Relaxed structures: amorphous Sb27As17Si12Se44

A learned potential made each cell by melting and quenching, and DFT then relaxed it at 0 K.

A cell of the glass, with its volume free (17 As, 27 Sb, 44 Se and 12 Si atoms), relaxed in r2SCAN+rVV10:
100
Lattice="14.4183 0 0 0 14.4183 0 0 0 14.4183" pbc="T T T"
Sb 10.816 12.297 0.089
Sb 14.195 8.269 0.309
As 11.792 9.531 0.426
Se 2.887 10.566 0.415
Sb 2.908 7.003 0.559
Se 12.833 14.172 0.638
Sb 5.319 5.512 1.114
Se 2.13 13.918 1.174
Se 7.872 2.896 1.561
Se 9.971 8.454 1.565
Se 6.872 13.789 1.582
Sb 1.18 3.28 2.075
Sb 13.24 5.11 2.065
Si 2.674 11.969 2.208
Sb 9.472 13.718 2.333
Se 14.336 7.384 2.763
Si 6.817 1.297 2.861
Se 4.523 1.68 2.974
Se 7.086 8.88 3.138
Se 4.557 11.946 3.485
Se 0.626 1.281 3.66
Sb 5.484 6.911 3.658
Se 1.087 11.244 3.683
Sb 2.481 4.947 3.993
Se 12.075 13.561 4.017
As 11.732 2.789 4.056
Se 8.84 11.903 4.214
Se 11.997 9.793 4.336
As 7.566 5.298 4.362
Sb 8.878 7.684 4.61
As 4.618 3.349 4.662
Se 7.791 1.288 4.863
Si 2.985 11.178 4.939
Si 10.991 11.779 4.905
Si 13.796 2.368 5.217
As 10.934 4.778 5.295
As 13.118 5.985 5.588
Sb 10.835 0.863 5.737
Se 3.487 9.171 5.884
Sb 0.73 4.388 6.199
Se 3.848 1.992 6.556
Si 7.116 5.773 6.64
Si 12.285 9.714 6.607
Se 2.893 12.531 6.793
Se 7.506 7.991 6.863
Se 13.264 1.031 6.988
Se 0.086 9.485 6.974
Sb 6.313 13.35 7.059
Se 11.357 11.722 7.189
As 10.217 3.577 7.334
Se 4.909 5.558 7.33
Si 3.801 10.609 7.648
Se 11.128 8.012 7.669
As 13.132 6.668 7.925
Se 6.021 10.867 8.043
Si 4.858 3.398 8.071
Se 8.647 13.567 8.291
As 8.301 4.726 8.44
Se 6.974 2.675 8.565
Sb 1.274 2.17 8.831
Sb 12.271 4.338 8.889
Se 5.182 14.222 9.246
Sb 9.231 10.204 9.33
Se 2.808 9.831 9.542
Sb 0.232 10.334 9.472
Se 1.542 14.088 9.643
Se 3.352 3.58 9.794
As 6.139 8.126 10.288
Se 8.547 7.883 10.515
Sb 7.457 14.07 10.537
Se 11.269 10.744 10.753
Se 11.078 5.47 10.875
Sb 1.807 6.689 10.911
Se 0.146 2.975 11.067
Se 14.208 8.342 11.139
As 7.703 11.397 11.236
Se 12.508 14.318 11.212
Sb 10.232 3.114 11.519
Si 0.338 14.176 11.586
Sb 5.303 10.268 11.719
Sb 3.717 1.305 11.861
As 5.502 6.402 11.923
Se 8.019 4.045 12.452
As 3.635 7.898 12.534
Sb 10.48 8.677 12.536
Se 0.683 12.113 12.542
As 1.156 1.611 12.811
Se 4.399 13.294 12.786
Se 9.615 14.402 13.24
Si 11.804 0.651 13.303
Sb 1.47 5.082 13.33
As 8.718 10.653 13.354
Se 11.787 2.902 13.604
Sb 7.017 1.918 13.746
Se 4.545 2.876 13.776
Si 2.542 12.569 13.791
As 13.369 5.88 13.88
As 6.785 7.125 13.979
Sb 9.354 6.412 14.365
Sb 6.403 9.759 14.354

A cell of the glass, with its volume free (17 As, 27 Sb, 44 Se and 12 Si atoms), relaxed in r2SCAN+rVV10:
100
Lattice="14.4063 0 0 0 14.4063 0 0 0 14.4063" pbc="T T T"
Se 7.301 2.818 0.069
Sb 13.567 12.767 0.151
Se 10.653 0.954 0.323
Se 5.641 11.168 0.517
Sb 11.775 3.28 0.921
As 1.007 10.977 1.006
Se 3.638 4.571 1.1
Se 12.172 9.542 1.077
Sb 6.358 8.74 1.301
As 14.175 0.604 1.409
Si 8.884 1.884 1.413
Sb 2.394 0.581 1.686
Si 10.039 8.988 1.698
Se 14.018 6.373 1.751
Sb 5.774 1.988 2.077
Se 6.904 5.904 2.177
Se 3.727 7.929 2.534
Se 7.75 0.286 2.558
Si 4.669 5.886 2.684
Si 12.703 7.998 2.719
Se 8.919 10.752 2.718
Sb 2.625 12.298 2.66
Se 9.869 3.474 2.756
Se 10.524 7.32 3.181
As 13.38 13.493 3.236
Se 14.151 3.216 3.675
Sb 1.081 5.484 3.725
Sb 6.955 3.955 3.956
As 11.578 0.595 4.173
Se 13.775 8.916 4.449
Sb 2.108 1.144 4.524
Se 4.607 0.093 4.584
Se 4.567 4.836 4.732
As 0.919 13.094 4.657
Si 8.446 10.147 4.887
Se 6.869 8.455 5.068
As 10.028 13.313 5.112
Se 6.966 11.874 5.487
Se 11.878 5.427 5.612
Se 3.454 10.108 5.646
Sb 11.939 11.549 5.598
Si 13.248 3.579 5.768
Sb 14.141 6.688 6.038
Se 7.377 1.684 6.107
Si 5.685 10.09 6.159
As 11.846 1.761 6.32
As 10.168 9.709 6.468
Si 5.304 0.873 6.591
Sb 8.293 5.477 6.789
Se 0.467 4.076 7.21
Sb 13.806 0.503 7.554
Se 3.869 2.373 7.579
Sb 9.832 13.794 7.777
Si 3.305 9.65 7.882
Se 6.266 6.594 8.021
Sb 8.705 11.149 8.24
Se 5.399 13.698 8.233
Sb 8.071 2.99 8.301
Se 2.424 7.563 8.289
Sb 12.337 12.566 8.334
Se 5.49 9.952 8.464
Se 9.869 6.487 8.652
Se 13.191 8.963 8.757
Sb 11.348 3.929 9.191
Se 1.933 10.927 9.172
Si 4.226 0.909 9.366
Si 0.957 8.864 9.462
Sb 5.661 4.07 9.599
Se 13.466 2.118 9.705
Se 2.145 0.115 9.818
As 13.11 5.728 10.068
Sb 7.763 7.178 10.112
Se 10.088 10.336 10.355
Sb 8.514 0.592 11.102
Se 5.247 1.846 11.136
Se 6.986 12.702 11.077
Se 10.838 13.825 11.098
Sb 1.636 3.915 11.162
As 12.808 9.221 11.161
As 11.474 7.125 11.295
Se 7.368 4.98 11.383
As 10.22 3.16 11.561
Se 0.654 8.19 11.604
Se 3.407 5.627 11.763
Sb 12.241 1.454 11.996
Se 14.311 13.317 12.03
Si 1.868 0.109 12.095
As 13.577 4.421 12.105
Sb 8.253 10.576 12.26
As 4.759 10.174 12.91
Sb 2.184 11.032 12.993
Se 1.82 2.148 13.112
Se 3.457 13.346 13.219
As 12.363 6.206 13.396
As 5.393 7.81 13.363
As 10.362 4.729 13.518
Sb 7.38 13.809 13.504
Se 9.381 12.18 13.934
Sb 3.059 6.801 14.188
Se 8.845 8.316 14.304

A cell of the glass, with its volume free (17 As, 27 Sb, 44 Se and 12 Si atoms), relaxed in r2SCAN+rVV10:
100
Lattice="14.3927 0 0 0 14.3927 0 0 0 14.3927" pbc="T T T"
Se 10.391 1.557 0.273
Si 4.326 3.672 0.446
As 9.475 12.341 0.914
Se 11.293 5.358 0.984
Sb 7.79 0.084 1.121
Sb 0.853 4.253 1.134
Sb 9.288 8.425 1.072
As 7.632 10.653 1.134
Sb 7.991 4.849 1.263
As 5.395 5.425 1.643
Se 12.508 10.348 1.55
Si 0.359 9.97 1.781
As 2.831 2.569 1.991
Se 5.51 13.302 2.006
Se 0.969 7.765 2.085
Se 12.401 0.528 3.208
Se 8.426 6.569 3.264
Se 4.507 8.717 3.299
Sb 11.016 6.054 3.552
Se 7.716 10.721 3.583
Se 1.382 10.874 3.61
As 8.55 0.142 3.703
Se 14.12 4.206 3.692
Si 2.262 8.756 3.685
Se 3.484 4.135 3.766
Si 6.843 12.862 3.796
Se 10.317 3.604 3.978
Sb 10.783 12.036 4.31
Se 11.201 9.454 4.485
Sb 4.846 0.912 4.722
As 7.285 2.058 4.653
Se 1.206 0.995 4.865
Sb 12.478 2.466 4.899
Sb 13.338 13.191 4.955
Sb 1.672 3.518 5.499
Si 4.453 8.165 5.518
Se 5.702 13.055 5.745
Se 2.199 7.776 5.758
Se 5.756 6.432 6.236
Sb 12.925 8.951 6.416
Se 10.013 12.814 6.709
As 8.605 1.696 6.753
Sb 11.368 6.534 6.816
Se 8.817 8.636 6.757
Se 5.3 9.857 6.778
Si 2.05 0.398 6.919
Se 13.578 5.154 6.857
Se 2.601 12.571 6.968
Se 3.874 1.797 7.092
As 11.942 14.223 7.063
Sb 8.706 4.287 7.308
Si 6.699 8.165 7.425
As 0.658 11.453 7.87
Se 11.879 10.394 8.271
Si 13.692 13.342 8.486
Se 0.554 0.923 8.561
Sb 6.813 1.18 8.788
As 0.085 7.991 9.104
Sb 6.489 4.045 9.202
Sb 9.712 9.217 9.177
Se 7.98 11.454 9.176
Sb 10.693 3.602 9.304
Se 2.225 4.859 9.339
Sb 2.747 7.4 9.259
Se 11.127 6.678 9.391
Sb 13.926 5.377 9.483
Se 6.639 7.881 9.7
As 10.323 0.928 9.826
Se 4.45 11.1 9.931
Si 6.52 10.171 10.236
Se 4.085 1.669 10.645
Sb 1.162 11.34 10.552
Se 13.447 12.963 10.752
As 8.258 1.293 11.093
Sb 8.579 3.97 11.254
As 0.033 8.993 11.343
As 12.155 1.192 11.423
Sb 12.087 10.375 11.719
Se 3.017 7.954 11.8
Sb 1.908 2.535 11.895
Sb 4.715 6.03 12.087
Se 13.585 5.612 12.4
Se 6.706 9.962 12.519
Sb 4.472 11.333 12.527
Se 6.003 13.458 12.604
Si 4.608 0.854 12.689
Se 10.749 8.351 12.919
Se 9.774 12.656 12.868
Sb 11.806 3.413 13.091
As 2.82 4.636 13.329
Si 11.263 14.382 13.28
Se 2.564 0.642 13.673
Se 5.935 2.385 13.848
As 7.885 6.839 13.817
Si 13.218 11.331 13.956
Sb 12.757 7.206 14.187
Se 1.087 10.844 14.198
Se 13.995 2.397 14.265
Se 13.174 13.569 14.32
As 5.485 7.26 14.368

A cell of the glass, with its volume free (17 As, 27 Sb, 44 Se and 12 Si atoms), relaxed in r2SCAN+rVV10:
100
Lattice="14.474 0 0 0 14.474 0 0 0 14.474" pbc="T T T"
Si 2.671 0.635 0.041
Se 8.207 1.162 0.009
Sb 10.692 5.376 0.172
Se 4.781 0.26 0.951
Sb 5.549 8.432 1.313
Se 0.935 4.731 1.418
Se 1.059 0.574 1.629
Se 12.271 2.614 1.679
Se 8.778 4.558 1.722
Sb 1.948 8.936 1.831
Si 8.334 10.69 2.023
As 3.364 11.237 2.031
Sb 14.243 12.112 1.961
Sb 11.444 12.922 2.077
Se 4.575 6.249 2.326
As 10.667 10.391 2.311
Se 13.956 9.557 2.524
Si 13.47 4.329 2.554
Se 7.262 12.573 2.71
Se 12.173 6.23 2.859
Sb 2.701 1.789 3.413
As 7.249 9.074 3.392
As 9.269 0.609 3.491
Se 5.822 2.905 3.961
Sb 11.213 2.333 4.148
Se 9.135 7.786 4.12
As 2.335 12.173 4.071
Sb 4.618 10.749 4.374
As 3.894 14.061 4.446
As 13.229 0.542 4.487
Si 4.459 6.76 4.536
Se 14.106 4.015 4.732
As 12.015 12.902 4.682
Sb 10.399 9.944 4.928
Si 12.989 6.029 4.998
Se 3.368 8.622 5.24
Sb 7.929 11.887 5.202
Se 3.164 5.024 5.326
Se 0.25 7.41 5.324
Sb 13.604 9.752 5.317
Sb 7.457 1.396 5.401
As 9.85 13.776 5.495
Se 6.436 6.25 5.628
Si 5.294 4.274 5.711
Se 9.044 3.273 6.198
Sb 1.868 2.095 6.264
Se 11.272 6.112 6.502
As 13.948 0.999 6.81
As 3.194 14.285 6.82
Sb 0.724 13.09 6.976
Se 5.562 3.155 7.725
Se 12.695 9.261 7.961
Se 0.136 5.868 8.186
Si 12.6 7.024 8.167
Se 6.458 8.832 8.187
Se 9.042 11.197 8.318
Sb 7.891 4.237 8.366
As 11.334 14.131 8.463
Se 7.631 0.184 8.626
Se 3.554 6.511 8.608
Sb 3.37 10.429 9.248
Si 9.284 13.244 9.269
Se 1.697 2.894 9.707
Si 5.292 7.499 9.658
Se 4.476 12.743 9.715
Sb 0.818 13.545 9.845
As 11.151 1.647 9.944
Sb 14.027 4.215 10.085
Sb 7.21 10.401 10.123
As 12.665 12.906 10.218
Sb 8.451 2.015 10.289
Sb 3.911 4.531 10.317
Se 11.732 6.668 10.258
Se 1.204 11.04 10.561
Se 6.413 5.914 10.755
Sb 13.687 8.417 10.904
Sb 11.522 10.38 10.948
Se 4.512 9.093 11.214
Se 8.868 8.664 11.253
Se 9.225 13.07 11.57
Se 5.415 0.858 11.796
Sb 11.407 14.422 12.067
Se 2.869 5.999 12.304
Sb 4.779 12.879 12.324
As 0.612 5.404 12.38
Se 9.411 4.258 12.638
Se 2.296 13.392 13.035
Se 2.647 2.659 13.42
Si 8.319 8.565 13.488
Se 11.679 11.007 13.482
Sb 14.235 11.529 13.588
Sb 13.816 7.516 13.668
As 1.337 9.283 13.702
Se 6.604 7.126 13.806
Si 6.015 1.452 13.912
As 0.438 3.403 13.955
Se 5.855 3.719 13.96
Se 7.773 10.675 14.218
Si 8.1 3.463 14.332
Se 10.28 7.943 14.445

A cell of the glass, with its volume free (17 As, 27 Sb, 44 Se and 12 Si atoms), relaxed in r2SCAN+rVV10:
100
Lattice="14.3851 0 0 0 14.3851 0 0 0 14.3851" pbc="T T T"
Se 11.004 3.868 0.073
Si 11.201 6.162 0.28
Se 13.406 6.567 0.383
Se 11.298 10.148 0.484
Si 2.087 11.111 0.456
Se 8.793 0.953 0.799
Sb 9.1 8.835 0.765
Se 12.918 0.075 1.127
Se 2.228 1.224 1.098
Sb 3.475 7.272 1.076
Si 0.018 1.794 1.152
As 4.046 9.871 1.17
Sb 13.474 8.918 1.55
Se 5.535 12.971 1.554
Sb 6.341 1.164 1.667
Se 10.121 6.821 2.264
Se 1.221 11.754 2.504
As 6.486 4.326 2.71
Se 8.799 11.997 2.738
Se 1.452 7.664 2.836
Se 13.738 3.058 3.024
Se 2.816 4.458 3.382
Si 6.734 12.741 3.427
Sb 2.748 9.901 3.54
Sb 13.01 14.334 3.78
As 4.778 3.06 3.921
Sb 6.362 7.193 3.923
Sb 11.802 8.347 3.957
As 8.405 4.007 4.128
Se 12.048 11.878 4.09
Se 7.022 0.498 4.209
Se 10.551 0.73 4.294
Si 1.284 3.035 4.278
Se 2.145 0.917 4.361
Si 10.03 12.893 4.423
Se 12.304 6.005 4.892
Se 5.716 11.268 4.866
As 8.638 6.412 5.064
Sb 7.702 9.508 5.267
Se 13.953 9.603 5.665
Sb 4.459 6.334 5.87
Se 2.512 12.516 5.952
As 5.039 3.781 6.263
As 7.432 3.37 6.353
Se 0.865 3.91 6.364
Se 8.952 12.408 6.413
Si 1.932 0.261 6.547
As 0.33 7.586 6.68
As 10.701 8.801 7.077
Se 14.105 0.297 7.203
Se 3.517 9.252 7.16
As 8.252 5.514 7.329
Sb 5.282 13.898 7.318
Sb 12.277 10.928 7.431
Sb 12.339 6.715 7.463
Si 13.898 2.538 7.597
Sb 9.313 0.279 7.738
Se 11.641 2.987 7.659
As 6.189 6.772 7.841
Si 2.924 11.268 7.846
Se 3.337 1.222 8.005
Sb 6.959 9.316 8.059
Se 0.82 11.025 8.825
Se 7.035 0.472 9.036
As 9.264 8.223 9.01
Sb 1.335 8.462 9.049
Se 4.465 12.274 9.198
Se 3.096 5.284 9.517
Se 0.046 3.13 9.731
Se 10.504 13.336 9.667
Si 12.168 3.362 9.883
Sb 8.434 11.848 10.297
Sb 5.359 6.281 10.383
Sb 12.194 10.379 10.368
Se 13.393 8.113 10.471
Se 11.448 5.31 10.836
As 9.703 9.615 10.981
Sb 4.452 8.945 11.057
Se 11.158 1.872 11.298
Se 2.52 1.295 11.517
Sb 4.762 2.622 11.455
Se 14.355 13.666 11.463
Sb 1.919 11.912 11.612
Sb 1.891 5.314 11.83
Se 8.137 4.042 12.032
Si 10.406 3.813 12.229
Sb 8.198 0.591 12.698
Sb 6.779 9.129 12.652
Sb 12.755 12.095 12.751
Se 8.287 12.36 12.828
Sb 2.373 7.96 12.869
Se 5.621 0.665 12.966
As 9.665 7.141 13.136
As 0.428 10.253 13.267
As 3.707 4.133 13.439
Si 2.117 2.378 13.489
Se 14.295 3.024 13.62
Se 6.115 6.788 13.651
Se 3.125 12.778 13.72
As 8.078 5.442 14.079

A cell of the glass, with its volume free (17 As, 27 Sb, 44 Se and 12 Si atoms), relaxed in r2SCAN+rVV10:
100
Lattice="14.4022 0 0 0 14.4022 0 0 0 14.4022" pbc="T T T"
Sb 7.558 0.913 0.106
Se 8.143 7.046 0.166
Se 8.947 10.86 0.381
Se 14.355 13.141 0.442
Si 10.219 6.073 0.459
Se 11.462 7.986 0.81
Sb 3.132 4.471 0.937
Se 4.728 7.759 1.158
Sb 13.331 4.163 1.255
As 4.384 2.266 1.697
Se 3.987 13.056 1.665
Sb 2.283 0.65 2.077
Si 12.97 13.212 2.149
Se 11.429 0.543 2.216
Sb 7.446 4.473 2.218
Se 10.081 4.723 2.275
Se 12.147 11.049 2.35
Si 9.877 11.05 2.498
Sb 5.916 9.509 2.635
Se 1.17 3.929 2.662
Se 1.054 10.096 3.235
Se 8.881 12.831 3.511
Se 8.092 2.363 3.616
Se 9.283 9.378 3.957
Se 13.102 7.399 4.136
Sb 3.426 10.658 4.105
Se 14.035 13.734 4.133
Si 12.281 0.789 4.324
Se 2.479 6.838 4.419
Se 5.457 0.241 4.606
Se 5.84 7.944 4.62
Si 0.742 8.283 4.623
Se 12.783 2.976 4.719
Se 4.718 4.038 4.726
Si 6.255 2.331 4.943
Sb 2.91 0.641 4.951
Si 8.571 11.239 5.148
Se 8.416 6.198 5.342
Se 6.384 11.492 5.707
As 3.583 8.519 5.777
As 2.375 12.563 5.801
Sb 12.005 11.183 5.997
Se 10.955 0.228 6.087
Sb 10.778 5.815 6.381
Sb 12.441 8.309 6.525
As 0.915 9.186 6.789
Sb 1.083 3.688 6.869
Sb 11.523 2.636 6.998
Si 5.09 4.149 6.997
Se 6.878 2.731 7.128
Se 9.675 11.486 7.095
Se 0.26 14.13 7.447
Si 7.838 6.623 7.506
As 3.753 12.497 7.828
Sb 5.841 9.973 7.851
Se 5.64 6.135 8
As 14.147 5.711 8.118
As 1.686 7.222 8.077
Se 3.333 3.368 8.245
Sb 6.152 13.809 8.164
Se 8.061 8.714 8.327
Sb 13.275 11.524 8.606
Sb 13.948 1.983 8.663
Se 9.581 5.71 8.694
Sb 2.176 14.155 9.245
Se 12.028 9.3 9.421
Se 6.68 11.698 9.607
Sb 11.529 13.597 9.66
Se 2.946 10.089 10.108
As 13.981 4.726 10.387
Se 5.579 0.532 10.549
Sb 6.06 3.113 10.523
Sb 1.228 8.207 10.52
Se 8.626 3.088 10.731
As 1.938 4.33 11.041
Sb 1.273 12.019 11.049
As 9.974 12.168 11.231
Si 11.191 10.183 11.34
Se 2.981 6.441 11.503
As 13.369 14.051 11.582
Sb 8.678 0.705 11.798
Se 9.587 8.595 11.865
Sb 12.81 6.613 12.022
As 12.608 1.96 12.109
Se 2.75 13.608 12.585
Se 12.871 10.385 12.844
As 5.504 3.645 13.144
Se 11.075 4.883 13.099
Sb 4.284 8.972 13.292
Sb 11.792 12.751 13.345
As 1.281 4.053 13.388
Se 10.695 1.328 13.455
Se 5.559 11.224 13.564
As 4.963 1.347 13.901
As 14.226 2.149 14.055
As 7.805 3.536 14.107
Si 9.606 8.776 14.116
Se 2.133 10.234 14.077
Si 3.493 12.068 14.068
Sb 0.246 6.376 14.221
